Relaxed surfaces of Nb5Si3 (I4/mcm)

Miller indices refer to the conventional cell with roughly a = 6.5 Å, c = 11.8 Å. A slab's termination, or an adsorbate's site, needn't be the most stable one. Unless it was free, the lattice is the bulk crystal's, which may come from another functional.

A (112) slab (30 Nb and 18 Si atoms), relaxed in PBEsol with the first 16 atoms held:
48
Lattice="7.5028 0 0 0 9.2607 0 0 0 24.8896" pbc="T T F"
Si 0.689 6.945 11.033
Nb 2.815 5.408 11.178
Nb 2.815 8.483 11.178
Nb 5.636 6.945 11.437
Nb 0 0 11.912
Nb 0 4.63 11.912
Nb 1.866 2.315 12.388
Nb 4.688 0.778 12.646
Nb 4.688 3.853 12.646
Si 6.813 2.315 12.791
Nb 0.907 6.945 13.612
Si 2.323 0 13.734
Si 2.323 4.63 13.734
Si 6.074 5.747 13.734
Si 6.074 8.144 13.734
Nb 3.739 6.945 13.856
Si 3.441 2.315 7.164
Nb 5.663 1.001 7.789
Nb 5.663 3.63 7.789
Nb 0.848 2.315 7.874
Nb 2.958 0.041 8.304
Nb 2.958 4.59 8.304
Si 2.074 6.945 8.849
Nb 4.712 6.945 8.861
Nb 7.469 5.345 9.117
Nb 7.469 8.546 9.117
Nb 3.744 2.315 9.944
Si 5.141 0.004 10.135
Si 1.442 1.112 10.066
Si 1.442 3.519 10.066
Si 5.141 4.626 10.135
Nb 6.589 2.315 10.262
Si 5.303 2.315 14.621
Nb 7.489 0.798 14.743
Nb 7.489 3.832 14.743
Nb 2.769 2.315 15.08
Nb 4.679 4.647 15.663
Nb 4.679 9.244 15.663
Nb 6.588 6.945 16.014
Nb 1.842 5.369 16.251
Nb 1.842 8.522 16.251
Si 3.889 6.945 16.574
Nb 5.562 2.315 17.054
Si 6.951 0.06 17.201
Nb 0.892 2.315 17.206
Si 6.951 4.571 17.201
Si 3.209 1.127 17.48
Si 3.209 3.503 17.48

A (112) slab (60 Nb and 36 Si atoms), relaxed in PBEsol:
96
Lattice="9.2607 0 0 0 15.0056 0 0 0 25.7101" pbc="T T F"
Nb 4.648 14.688 7.595
Nb 9.243 14.688 7.595
Si 2.315 0.753 7.895
Nb 2.315 5.651 8.132
Si 2.315 8.257 8.139
Nb 2.315 13.131 8.116
Nb 0.858 2.916 8.309
Nb 3.772 2.916 8.309
Nb 0.864 10.503 8.303
Nb 3.766 10.503 8.303
Si 5.759 1.463 8.981
Si 8.132 1.463 8.981
Si 5.743 8.927 8.957
Si 8.148 8.927 8.957
Si 4.678 5.188 9.226
Si 9.213 5.188 9.226
Si 4.701 12.7 9.276
Si 9.19 12.7 9.276
Nb 6.945 14.133 9.308
Nb 6.945 3.776 9.446
Nb 6.945 11.246 9.431
Nb 6.945 6.627 9.515
Nb 0.764 0.033 10.24
Nb 3.867 0.033 10.24
Si 2.315 2.1 10.178
Nb 0.723 7.562 10.19
Nb 3.908 7.562 10.19
Si 2.315 9.629 10.171
Nb 2.315 4.752 10.567
Nb 2.315 12.272 10.614
Nb 4.641 2.853 10.994
Nb 9.25 2.853 10.994
Nb 4.641 10.366 10.998
Nb 9.25 10.366 10.998
Nb 6.945 1.013 11.458
Nb 6.945 8.518 11.458
Nb 5.399 5.694 11.782
Nb 8.492 5.694 11.782
Nb 5.403 13.193 11.82
Nb 8.488 13.193 11.82
Si 6.945 3.55 11.922
Si 6.945 11.052 11.934
Nb 2.315 1.942 12.71
Nb 2.315 9.449 12.715
Si 1.109 4.289 12.843
Si 3.521 4.289 12.843
Si 4.639 0.535 12.855
Si 9.252 0.535 12.855
Si 0.005 8.038 12.855
Si 4.626 8.038 12.855
Si 1.109 11.786 12.867
Si 3.521 11.786 12.867
Nb 2.315 6.627 12.995
Nb 2.315 14.133 13
Si 6.945 5.024 13.776
Si 6.945 12.525 13.788
Nb 5.403 2.882 13.89
Nb 8.488 2.882 13.89
Nb 5.399 10.382 13.928
Nb 8.492 10.382 13.928
Nb 6.945 0.057 14.252
Nb 6.945 7.557 14.252
Nb 4.641 5.71 14.712
Nb 9.25 5.71 14.712
Nb 4.641 13.222 14.716
Nb 9.25 13.222 14.716
Nb 2.315 3.803 15.096
Nb 2.315 11.324 15.143
Nb 0.764 1.037 15.471
Nb 3.867 1.037 15.471
Si 2.315 6.447 15.539
Nb 0.723 8.513 15.52
Nb 3.908 8.513 15.52
Si 2.315 13.976 15.533
Nb 6.945 9.448 16.195
Nb 6.945 4.829 16.279
Nb 6.945 12.299 16.264
Nb 6.945 1.942 16.402
Si 4.701 3.375 16.434
Si 9.19 3.375 16.434
Si 4.678 10.888 16.485
Si 9.213 10.888 16.485
Si 5.759 14.612 16.729
Si 8.132 14.612 16.729
Si 5.743 7.148 16.753
Si 8.148 7.148 16.753
Nb 0.864 5.572 17.407
Nb 3.766 5.572 17.407
Nb 0.858 13.159 17.401
Nb 3.772 13.159 17.401
Nb 2.315 2.945 17.594
Si 2.315 7.818 17.571
Nb 2.315 10.424 17.578
Si 2.315 0.317 17.815
Nb 4.648 1.388 18.115
Nb 9.243 1.388 18.115

A (213) slab (50 Nb and 30 Si atoms), relaxed in PBEsol with the first 26 atoms held:
80
Lattice="7.5028 0 0 2.8576 14.3608 0 0 0 25.9399" pbc="T T F"
Nb 7.503 13.437 10.914
Nb 2.779 1.436 11.042
Nb 3.739 6.225 11.032
Nb 7.46 2.989 11.181
Si 6.074 7.415 11.218
Si 6.813 10.974 11.177
Nb 4.688 12.498 11.427
Si 2.323 8.496 11.502
Nb 4.645 3.555 12.089
Si 9.825 12.974 12.676
Nb 7.46 8.972 12.751
Nb 1.83 4.121 12.996
Si 5.335 10.496 13.001
Si 6.074 14.055 12.96
Nb 5.552 0.884 13.145
Nb 6.512 5.673 13.136
Nb 4.645 8.033 13.264
Nb 0.881 0.822 13.382
Nb 2.779 10.393 13.391
Si 3.956 5.571 13.526
Nb 7.46 11.946 13.531
Si 3.216 2.012 13.568
Nb 1.83 7.095 13.776
Si 6.968 3.092 13.851
Nb 4.645 12.512 14.438
Si 6.968 7.571 15.026
Nb 3.129 14.296 7.568
Si 8.195 6.969 8.102
Si 5.182 9.428 8.142
Si 8.92 10.469 8.129
Nb 2.814 5.529 8.358
Nb 4.592 0.552 8.468
Si 6.738 2.056 8.501
Nb 1.871 2.11 8.614
Nb 7.632 4.496 8.601
Si 8.886 12.81 8.598
Nb 5.553 6.882 8.744
Nb 3.736 11.629 8.708
Nb 6.584 11.608 8.814
Nb 2.783 8.402 8.888
Si 5.153 13.854 9.139
Nb 4.611 3.537 9.203
Nb 7.444 8.962 9.625
Nb 7.459 0.007 10.33
Si 2.292 4.026 10.395
Si 5.385 1.55 10.64
Si 6.097 5.101 10.559
Nb 4.642 9.529 10.715
Nb 8.404 6.309 10.756
Nb 9.352 11.102 10.76
Nb 4.616 3.576 15.081
Si 2.465 5.129 15.321
Si 3.196 8.649 15.319
Nb 9.326 13.088 15.382
Nb 3.691 0.266 15.479
Nb 5.55 9.836 15.488
Nb 1.801 2.635 15.664
Nb 7.441 4.975 15.774
Nb 4.646 6.548 15.809
Nb 8.384 9.763 15.768
Si 1.059 0.164 15.883
Si 3.19 10.97 15.977
Si 6.983 12.036 16.109
Nb 6.498 1.739 16.255
Nb 1.838 7.107 16.913
Nb 4.685 12.541 17.316
Si 4.154 2.227 17.387
Nb 6.506 7.662 17.649
Nb 2.708 4.466 17.695
Nb 5.555 4.515 17.75
Nb 3.745 9.192 17.786
Si 7.877 3.217 17.931
Nb 9.151 11.61 17.947
Nb 7.358 13.883 17.909
Si 10.003 14.072 17.91
Nb 1.926 1.144 18.032
Nb 6.487 10.542 18.164
Si 7.873 5.565 18.39
Si 4.098 6.649 18.378
Si 8.604 9.112 18.424

A (102) slab (50 Nb and 30 Si atoms), relaxed in PBEsol:
80
Lattice="6.5483 0 0 0 17.6331 0 0 0 24.711" pbc="T T F"
Si 2.343 4.602 7.257
Si 4.205 13.419 7.257
Nb 2.066 1.871 7.592
Nb 4.483 10.688 7.592
Nb 6.504 4.077 8.034
Nb 1.072 6.726 8.005
Si 3.291 8.372 8.018
Nb 0.044 12.894 8.034
Nb 5.476 15.542 8.005
Si 3.257 17.189 8.018
Nb 5.357 1.144 8.23
Si 4.077 3.348 8.241
Nb 1.192 9.96 8.23
Si 2.471 12.165 8.241
Nb 4.232 5.911 8.7
Nb 2.316 14.727 8.7
Si 0.734 2.187 9.612
Nb 5.497 8.337 9.575
Si 5.814 11.004 9.612
Nb 1.051 17.154 9.575
Nb 2.151 4.312 9.976
Nb 4.397 13.129 9.976
Nb 3.229 1.539 10.091
Nb 3.319 10.356 10.091
Si 6.491 5.889 10.199
Si 0.058 14.705 10.199
Nb 2.165 7.455 10.327
Nb 4.383 16.272 10.327
Si 5.657 0.881 10.739
Nb 5.351 3.511 10.696
Si 0.892 9.698 10.739
Nb 1.197 12.328 10.696
Nb 4.329 5.907 11.798
Si 4.129 8.533 11.761
Nb 2.22 14.723 11.798
Si 2.419 17.35 11.761
Nb 1.051 1.898 12.189
Nb 5.497 10.714 12.189
Si 3.21 3.498 12.356
Nb 0 7.906 12.356
Si 3.338 12.314 12.356
Nb 0 16.723 12.356
Nb 1.051 5.098 12.522
Nb 5.497 13.914 12.522
Nb 4.329 1.089 12.913
Si 2.419 7.279 12.95
Nb 2.22 9.905 12.913
Si 4.129 16.095 12.95
Nb 5.351 3.484 14.015
Si 5.657 6.114 13.972
Nb 1.197 12.301 14.015
Si 0.892 14.931 13.972
Nb 4.383 8.357 14.384
Nb 2.165 17.173 14.384
Si 6.491 1.107 14.512
Si 0.058 9.923 14.512
Nb 3.229 5.456 14.62
Nb 3.319 14.273 14.62
Nb 2.151 2.683 14.735
Nb 4.397 11.5 14.735
Si 0.734 4.808 15.099
Nb 1.051 7.475 15.136
Si 5.814 13.625 15.099
Nb 5.497 16.291 15.136
Nb 4.232 1.085 16.011
Nb 2.316 9.901 16.011
Si 4.077 3.647 16.47
Nb 5.357 5.852 16.481
Si 2.471 12.464 16.47
Nb 1.192 14.668 16.481
Nb 1.072 0.27 16.706
Nb 6.504 2.919 16.677
Si 3.257 7.44 16.693
Nb 5.476 9.086 16.706
Nb 0.044 11.735 16.677
Si 3.291 16.256 16.693
Nb 2.066 5.124 17.119
Nb 4.483 13.941 17.119
Si 2.343 2.393 17.454
Si 4.205 11.21 17.454

A (110) slab (60 Nb and 36 Si atoms), relaxed in PBEsol with the first 38 atoms held:
96
Lattice="7.5028 0 0 3.5752 14.5735 0 0 0 28.671" pbc="T T F"
Si 6.074 1.822 11.681
Si 7.862 9.108 11.681
Nb 1.83 4.378 12.02
Nb 4.603 6.553 12.02
Nb 3.618 11.664 12.02
Nb 6.39 13.839 12.02
Nb 0 0 12.798
Si 2.323 1.822 12.798
Nb 4.645 3.643 12.798
Si 6.968 5.465 12.798
Nb 1.788 7.287 12.798
Si 4.11 9.108 12.798
Nb 6.433 10.93 12.798
Si 8.755 12.752 12.798
Nb 4.688 0.734 13.576
Nb 7.46 2.909 13.576
Nb 6.475 8.021 13.576
Nb 9.248 10.196 13.576
Si 3.216 5.465 13.915
Si 5.004 12.752 13.915
Nb 1.866 0.476 15.113
Si 6.813 0.879 15.113
Si 5.335 2.764 15.113
Nb 2.779 3.168 15.113
Nb 5.552 5.343 15.113
Nb 8.384 5.587 15.113
Nb 3.654 7.762 15.113
Si 8.601 8.166 15.113
Si 7.122 10.051 15.113
Nb 4.566 10.455 15.113
Nb 7.339 12.63 15.113
Nb 10.171 12.874 15.113
Si 3.216 5.465 16.311
Si 5.004 12.752 16.311
Nb 4.688 0.734 16.651
Nb 7.46 2.909 16.651
Nb 6.475 8.021 16.651
Nb 9.248 10.196 16.651
Nb 7.464 2.912 7.732
Nb 9.252 10.199 7.732
Nb 0.144 0.012 8.189
Si 2.295 1.833 8.216
Nb 4.683 3.774 8.189
Si 6.963 5.431 8.218
Nb 1.932 7.299 8.189
Si 4.082 9.12 8.216
Nb 6.471 11.061 8.189
Si 8.751 12.718 8.218
Si 5.841 1.639 9.081
Nb 1.787 4.347 9.072
Nb 4.728 6.653 9.097
Si 7.629 8.925 9.081
Nb 3.575 11.634 9.072
Nb 6.516 13.94 9.097
Nb 0.862 1.723 10.505
Nb 3.733 1.985 10.511
Nb 6.522 4.07 10.506
Si 3.993 4.545 10.463
Si 2.508 6.44 10.464
Nb 7.463 6.795 10.51
Nb 2.65 9.01 10.505
Nb 5.52 9.271 10.511
Nb 8.309 11.357 10.506
Si 5.78 11.831 10.463
Si 4.296 13.727 10.464
Nb 9.251 14.082 10.51
Si 2.329 1.818 17.393
Si 6.966 5.472 17.393
Si 4.116 9.105 17.393
Si 8.754 12.759 17.393
Nb 4.632 3.658 17.462
Nb 1.799 7.27 17.462
Nb 6.42 10.945 17.462
Nb 3.587 14.557 17.462
Nb 1.84 4.386 18.207
Nb 3.628 11.672 18.207
Nb 4.597 6.548 18.305
Nb 6.384 13.834 18.305
Si 6.048 1.801 18.542
Si 7.835 9.088 18.542
Nb 0.878 1.681 19.565
Nb 3.726 2.01 19.616
Nb 6.486 4.096 19.565
Nb 7.485 6.783 19.616
Nb 2.666 8.967 19.565
Nb 5.513 9.296 19.616
Nb 8.274 11.383 19.565
Nb 9.273 14.069 19.616
Si 3.928 4.526 19.984
Si 2.475 6.38 19.984
Si 5.716 11.813 19.984
Si 4.262 13.667 19.984
Nb 1.418 4.054 20.805
Nb 3.205 11.341 20.805
Si 6.088 1.833 20.916
Si 7.876 9.12 20.916

A (310) slab (50 Nb and 30 Si atoms), relaxed in PBEsol:
80
Lattice="11.8071 0 0 -5.9036 10.3537 0 0 0 24.062" pbc="T T F"
Si 0 2.038 7.296
Si 5.904 0.487 7.712
Si 0 5.672 7.688
Nb 4.121 2.339 7.783
Nb 7.686 2.339 7.783
Nb 3.767 5.773 7.861
Nb 8.04 5.773 7.861
Nb 0 8.222 7.898
Nb 5.904 8.27 7.873
Si -3.099 8.359 7.95
Si 3.099 8.359 7.95
Si 5.904 4.156 7.986
Nb 1.708 0.431 8.358
Nb 10.099 0.431 8.358
Nb -1.757 3.7 8.371
Nb 1.757 3.7 8.371
Si 5.904 6.223 9.345
Nb -1.763 6.571 9.605
Nb 1.763 6.571 9.605
Nb -1.755 9.995 9.555
Nb 1.755 9.995 9.555
Nb 5.904 2.092 9.88
Si 5.904 9.804 9.907
Nb 0 2.081 9.986
Si 2.96 2.066 10.042
Si 8.847 2.066 10.042
Si 0 4.683 9.955
Nb 4.165 4.509 10.273
Nb 7.642 4.509 10.273
Nb -4.176 7.915 10.355
Nb 4.176 7.915 10.355
Si 0 8.252 10.42
Si 5.904 0.043 11.483
Nb 1.746 0.338 11.662
Nb 10.061 0.338 11.662
Nb -1.741 3.805 11.702
Nb 1.741 3.805 11.702
Si 5.904 3.628 11.964
Si -2.95 6.212 12.031
Nb 0 6.212 12.031
Si 2.95 6.212 12.031
Nb 5.904 6.212 12.031
Si 5.904 8.796 12.098
Nb 4.157 1.732 12.4
Nb 7.65 1.732 12.4
Nb -1.741 8.619 12.36
Nb 1.741 8.619 12.36
Si 0 2.028 12.579
Si 0 4.172 13.642
Nb 4.176 4.509 13.707
Nb 7.631 4.509 13.707
Nb -4.165 7.915 13.789
Nb 4.165 7.915 13.789
Si 2.944 0.005 14.02
Si 8.864 0.005 14.02
Si 0 7.742 14.107
Nb 0 10.344 14.077
Si 5.904 2.62 14.155
Nb 5.904 10.333 14.182
Nb 1.755 2.43 14.507
Nb 10.052 2.43 14.507
Nb -1.763 5.853 14.457
Nb 1.763 5.853 14.457
Si 5.904 6.201 14.717
Nb 4.195 1.64 15.704
Nb 7.612 1.64 15.704
Nb -1.757 8.725 15.691
Nb 1.757 8.725 15.691
Si 3.099 4.066 16.112
Si 8.708 4.066 16.112
Si 5.904 8.269 16.076
Nb 0 4.203 16.164
Nb 5.904 4.154 16.189
Nb -3.767 6.652 16.201
Nb 3.767 6.652 16.201
Si 0 1.583 16.35
Nb -4.121 10.085 16.279
Nb 4.121 10.085 16.279
Si 0 6.753 16.374
Si 5.904 0.033 16.766

A (101) slab (20 Nb and 12 Si atoms), relaxed in PBEsol with the first 13 atoms held:
32
Lattice="6.5483 0 0 -3.2741 6.7507 0 0 0 25.9161" pbc="T T F"
Nb 1.087 0.48 10.898
Nb 0 5.163 10.994
Nb 2.187 3.095 11.09
Si 4.121 4.752 11.735
Nb -1.087 2.561 12.052
Si 3.274 0.993 12.426
Nb 2.187 6.176 12.8
Si 0.847 3.986 13.117
Nb -1.087 5.643 13.761
Nb 3.274 3.575 13.857
Nb 1.087 1.507 13.954
Si -0.847 3.164 14.598
Nb 4.361 0.973 14.915
Si 4.028 0.404 7.293
Nb -0.095 0.25 8.21
Nb 2.335 2.138 8.361
Nb 1.082 4.69 8.413
Si -0.962 6.248 8.651
Nb 4.31 4.056 9.239
Si -0.025 2.568 9.575
Nb 4.322 0.977 9.949
Si 2.473 5.606 10.236
Si 3.297 6.197 15.28
Nb 1.136 4.628 15.59
Si 2.418 2.359 15.973
Nb 4.293 4.048 16.542
Nb -1.071 6.679 16.746
Nb -0.014 2.023 16.813
Nb 2.125 6.073 17.607
Si 4.1 1.601 17.692
Si -0.087 4.552 17.959
Nb 2.064 3.242 18.268

A (114) slab (50 Nb and 30 Si atoms), relaxed in PBEsol with the first 26 atoms held:
80
Lattice="9.2607 0 0 4.6303 10.9823 0 0 0 27.0484" pbc="T T F"
Nb 10.038 9.977 11.365
Nb 13.113 9.977 11.365
Nb 2.315 2.882 11.709
Si 6.945 6.136 11.724
Nb 6.945 8.681 12.191
Si 3.513 5.126 12.368
Si 10.378 5.126 12.368
Nb 6.945 1.57 12.545
Si 6.945 4.115 13.012
Nb 11.576 7.369 13.027
Nb 0.778 0.274 13.371
Nb 3.853 0.274 13.371
Nb 4.63 3.173 13.613
Nb 9.261 3.173 13.613
Si 4.63 8.665 13.613
Si 9.261 8.665 13.613
Nb 5.408 6.073 13.854
Nb 8.483 6.073 13.854
Si 2.315 2.232 14.213
Nb 11.576 9.96 14.198
Nb 2.315 4.776 14.68
Si 5.747 1.221 14.857
Si 8.144 1.221 14.857
Nb 6.945 8.648 15.034
Si 2.315 0.211 15.501
Nb 6.945 3.465 15.516
Si 5.76 1.949 7.361
Si 8.131 1.949 7.361
Nb 6.945 9.532 7.732
Si 2.315 1.124 7.91
Nb 6.945 4.009 8.392
Nb 0.065 0.044 8.627
Nb 4.565 0.044 8.627
Nb 3.964 8.01 8.559
Nb 9.927 8.01 8.559
Si 4.691 5.499 8.739
Si 9.2 5.499 8.739
Nb 3.903 2.889 8.949
Nb 9.988 2.889 8.949
Si 11.576 10.017 8.878
Nb 6.945 6.79 9.305
Nb 6.945 1.527 9.747
Si 5.756 9.066 9.905
Si 8.135 9.066 9.905
Nb 2.315 5.396 9.955
Nb 2.315 0.31 10.532
Si 11.576 8.056 10.492
Nb 5.415 4.128 10.922
Nb 8.476 4.128 10.922
Si 4.629 1.558 11.13
Si 9.262 1.558 11.13
Nb 4.627 7.077 11.113
Nb 9.264 7.077 11.113
Nb 3.825 7.348 15.892
Nb 10.066 7.348 15.892
Si 4.624 4.792 16.079
Si 9.267 4.792 16.079
Nb 4.628 10.255 16.122
Nb 9.263 10.255 16.122
Nb 3.839 2.227 16.326
Nb 10.052 2.227 16.326
Nb 6.945 6.035 16.714
Si 11.576 9.294 16.741
Nb 6.945 0.988 17.285
Si 5.753 8.264 17.331
Si 8.138 8.264 17.331
Nb 2.315 4.834 17.479
Nb 6.945 10.601 17.938
Nb 5.434 3.466 18.207
Nb 8.457 3.466 18.207
Si 11.576 7.309 18.424
Si 4.572 0.898 18.56
Si 9.319 0.898 18.56
Nb 4.685 6.247 18.551
Nb 9.206 6.247 18.551
Nb 2.315 2.408 18.673
Nb 3.962 9.343 18.659
Nb 9.929 9.343 18.659
Si 6.945 5.204 19.358
Nb 6.945 7.761 19.48

A (103) slab (40 Nb and 24 Si atoms), relaxed in PBEsol with the first 24 atoms held:
64
Lattice="6.5483 0 0 -3.2741 11.46 0 0 0 27.9733" pbc="T T F"
Nb 0 6.082 11.714
Nb -1.087 8.865 12.097
Si 2.427 5.356 12.15
Nb 5.461 1.437 12.45
Si 3.274 10.409 12.557
Nb 2.187 7.922 12.664
Nb 2.187 0.494 13.017
Si -0.847 4.002 12.964
Nb 3.274 3.276 13.4
Si 0.847 2.55 13.837
Nb 4.361 6.058 13.784
Nb 1.087 10.09 14.137
Si 0 7.603 14.244
Nb 1.087 5.116 14.35
Si 4.121 1.196 14.65
Nb -2.187 9.148 14.703
Nb 0 0.47 15.087
Nb 5.461 3.252 15.471
Si -0.847 11.204 15.523
Nb 2.187 7.284 15.823
Si 3.274 4.797 15.93
Nb 2.187 2.309 16.037
Si 2.427 9.85 16.337
Nb -1.087 6.341 16.39
Si 3.308 7.41 7.616
Nb -2.071 9.741 7.569
Si 0.914 0.982 7.699
Nb 4.123 4.722 8.089
Nb 1.154 8.927 8.076
Nb 3.295 0.333 8.415
Si 2.458 11.049 8.506
Nb 2.172 2.962 8.835
Si -0.005 4.572 9.22
Nb -1.121 7.011 9.162
Nb 5.506 2.076 9.268
Nb 2.185 6.039 9.571
Si -0.77 9.643 9.627
Nb 3.294 8.926 9.983
Nb 1.086 0.227 10.366
Si 0.868 8.141 10.465
Nb 4.352 4.231 10.777
Si 3.302 1.727 10.873
Nb 1.15 10.745 10.927
Nb 1.094 3.271 11.337
Si 4.095 6.814 11.282
Nb -0.013 9.124 16.79
Nb 4.388 0.499 17.152
Si 4.081 8.407 17.259
Si 0.036 2.033 17.593
Nb 1.117 4.451 17.562
Nb -2.206 11.009 17.717
Si 0.823 6.972 17.954
Nb 4.411 3.553 18.093
Nb 3.267 6.284 18.471
Nb 2.028 9.061 18.782
Nb 2.294 1.739 19.057
Si -0.887 5.571 19.133
Si -0.028 10.648 19.243
Nb -0.982 8.188 19.265
Nb 5.507 0.741 19.558
Si 2.563 4.207 19.922
Nb 0.102 3.378 20.045
Nb 1.237 6.348 20.316
Si 4.221 2.621 20.632

A (211) slab (40 Nb and 24 Si atoms), relaxed in PBEsol with the first 25 atoms held:
64
Lattice="7.5028 0 0 -1.07 11.8704 0 0 0 25.8315" pbc="T T F"
Nb -0.079 5.369 10.757
Si 1.253 11.742 10.943
Nb 1.83 2.528 11.224
Nb 3.618 10.437 11.235
Nb 2.694 7.371 11.606
Nb 4.645 1.549 11.654
Nb 5.526 7.596 11.701
Nb -0.042 0.569 12.083
Nb 4.603 4.531 12.072
Si 6.968 3.226 12.364
Nb 0.796 9.599 12.55
Si 5.743 9.97 12.707
Si 0.359 7.016 12.757
Nb 1.788 4.903 13.075
Si 3.216 2.79 13.393
Si 4.265 11.707 13.442
Nb 2.779 0.208 13.6
Si 4.11 6.581 13.785
Nb 6.475 5.276 14.077
Nb 3.618 9.238 14.066
Nb 5.552 2.21 14.448
Nb 0.881 2.435 14.544
Nb 6.433 8.258 14.496
Nb 1.745 7.279 14.926
Nb 6.39 11.24 14.915
Nb 4.815 3.498 7.55
Si 6.033 1.212 7.617
Si -0.321 10.099 7.65
Si 6.994 5.13 8.141
Nb 4.634 10.485 8.114
Nb 1.741 3.64 8.517
Nb 6.506 7.742 8.534
Nb 1.786 6.647 8.738
Nb 0.901 0.607 8.844
Nb 3.756 0.907 8.974
Nb 1.737 9.764 9.225
Nb 4.662 5.707 9.367
Si 4.05 8.308 9.425
Nb 6.5 2.909 9.668
Si 6.087 0.342 9.902
Si 3.941 3.263 9.851
Nb 6.424 10.061 10.219
Si 0.432 7.951 10.532
Si 2.459 5.01 10.581
Si 1.257 9.939 15.16
Nb 3.635 4.423 15.328
Si 3.136 1.835 15.594
Si 1.089 4.829 15.616
Nb 3.574 11.62 15.92
Si 4.996 9.479 16.223
Nb 4.583 6.886 16.417
Si -0.364 6.555 16.533
Nb 6.326 4.043 16.646
Si 7.02 1.478 16.728
Nb 1.816 0.027 16.906
Nb -0.159 9.002 17.145
Nb 2.68 9.224 17.27
Nb 1.806 3.109 17.364
Nb 2.083 6.341 17.525
Nb 4.543 2.078 17.597
Si 4.02 4.617 17.942
Nb 5.306 11.193 18.053
Si 5.007 8.613 18.422
Si 2.787 11.593 18.482

A (100) slab (40 Nb and 24 Si atoms), relaxed in PBEsol with the first 22 atoms held:
64
Lattice="6.5483 0 0 0 11.8071 0 0 0 27.0293" pbc="T T F"
Si 0.847 0 11.511
Si 5.701 5.904 11.511
Nb 5.461 1.762 11.751
Nb 1.087 4.141 11.751
Nb 1.087 7.666 11.751
Nb 5.461 10.045 11.751
Nb 2.187 1.762 12.851
Nb 4.361 4.141 12.851
Nb 4.361 7.666 12.851
Nb 2.187 10.045 12.851
Si 4.121 0 13.091
Si 2.427 5.904 13.091
Nb 0 0 13.938
Si 0 2.952 13.938
Nb 0 5.904 13.938
Si 0 8.855 13.938
Si 2.427 0 14.786
Si 4.121 5.904 14.786
Nb 4.361 1.762 15.025
Nb 2.187 4.141 15.025
Nb 2.187 7.666 15.025
Nb 4.361 10.045 15.025
Nb 6.54 0 7.437
Nb 0.008 5.904 7.437
Si 0 2.952 7.524
Si 0 8.855 7.524
Si 2.486 0 8.059
Si 4.063 5.904 8.059
Nb 4.432 1.704 8.597
Nb 2.117 4.2 8.597
Nb 2.117 7.607 8.597
Nb 4.432 10.103 8.597
Nb 1.122 1.729 9.575
Nb 5.426 4.174 9.575
Nb 5.426 7.633 9.575
Nb 1.122 10.078 9.575
Si 5.75 0 9.823
Si 0.798 5.904 9.823
Nb 3.285 0 10.642
Si 3.274 2.952 10.646
Nb 3.264 5.904 10.642
Si 3.274 8.855 10.646
Nb 1.085 1.752 16.15
Nb 5.463 4.152 16.15
Nb 5.463 7.655 16.15
Nb 1.085 10.055 16.15
Si 5.727 0 16.429
Si 0.822 5.904 16.429
Si 3.274 2.952 17.097
Si 3.274 8.855 17.097
Nb 3.269 0 17.225
Nb 3.279 5.904 17.225
Nb 5.428 1.852 18.219
Nb 1.12 4.052 18.219
Nb 1.12 7.756 18.219
Nb 5.428 9.955 18.219
Si 0.794 0 18.345
Si 5.754 5.904 18.345
Nb 2.41 1.776 19.2
Nb 4.139 4.128 19.2
Nb 4.139 7.679 19.2
Nb 2.41 10.032 19.2
Si 4.178 0 19.76
Si 2.37 5.904 19.76

A (111) slab (50 Nb and 30 Si atoms), relaxed in PBEsol:
80
Lattice="9.2607 0 0 -4.6303 12.6826 0 0 0 25.6324" pbc="T T F"
Si 2.278 1.221 7.42
Si 4.6 4.638 7.658
Nb -3.807 11.825 8.093
Nb -0.842 11.842 8.093
Nb 6.854 3.35 8.227
Si 5.767 0.876 8.281
Si 8.14 0.929 8.269
Nb 4.497 7.218 8.522
Nb 0.116 7.336 8.553
Nb 2.303 5.116 8.742
Nb -2.308 9.142 8.654
Nb 3.901 2.466 9.091
Nb 0.765 2.463 9.23
Si -2.302 6.614 9.17
Nb 2.33 11.423 9.356
Si 0.093 9.91 9.536
Si 4.537 9.869 9.523
Si 2.317 0.443 9.673
Nb 2.3 8.535 9.997
Nb -0.744 4.694 10.067
Nb 5.398 4.701 10.147
Nb 6.925 1.928 10.54
Nb 9.242 0.009 10.621
Si 1.097 6.347 10.649
Nb 0.019 12.679 10.626
Si 3.505 6.349 10.666
Nb -2.314 10.699 10.779
Nb -0.798 7.998 11.236
Nb 5.424 7.975 11.241
Nb 2.32 4.152 11.472
Si 6.968 5.957 11.715
Si 2.316 12.294 11.717
Si -0.005 2.742 11.77
Si 4.614 2.728 11.754
Nb 2.31 1.36 12.035
Nb 0.773 10.196 12.185
Nb 3.854 10.182 12.183
Nb 2.317 7.378 12.748
Nb 0 5.496 12.816
Nb 4.63 5.496 12.816
Si -3.526 11.835 12.81
Si -1.105 11.84 12.823
Nb 6.944 3.614 12.884
Nb 5.407 0.81 13.449
Nb 8.488 0.796 13.448
Nb -2.31 9.633 13.598
Si 2.293 5.035 13.917
Si 0.005 8.25 13.863
Si 4.647 8.264 13.879
Si 2.314 11.38 13.915
Nb -2.32 6.84 14.16
Nb 0.798 2.994 14.396
Nb 3.837 3.017 14.391
Nb 2.314 0.294 14.854
Si -1.097 4.645 14.984
Si 5.756 4.643 14.966
Nb 0.018 10.983 15.012
Nb 4.611 10.996 15.006
Nb 2.336 9.064 15.093
Nb 3.862 6.292 15.485
Nb 6.961 2.457 15.635
Nb 0.744 6.298 15.565
Si -2.317 10.549 15.96
Si -0.093 1.082 16.097
Si 4.723 1.123 16.109
Nb 2.3 12.252 16.276
Nb -0.765 8.529 16.403
Si 2.302 4.378 16.462
Nb 5.359 8.527 16.541
Nb 6.957 5.876 16.891
Nb 2.308 1.85 16.978
Nb -0.116 3.656 17.08
Nb 4.764 3.774 17.111
Nb 2.407 7.642 17.405
Si 1.12 10.063 17.364
Si 3.494 10.116 17.352
Nb -3.789 11.833 17.54
Nb -0.823 11.85 17.539
Si 4.661 6.355 17.975
Si -2.278 9.771 18.213
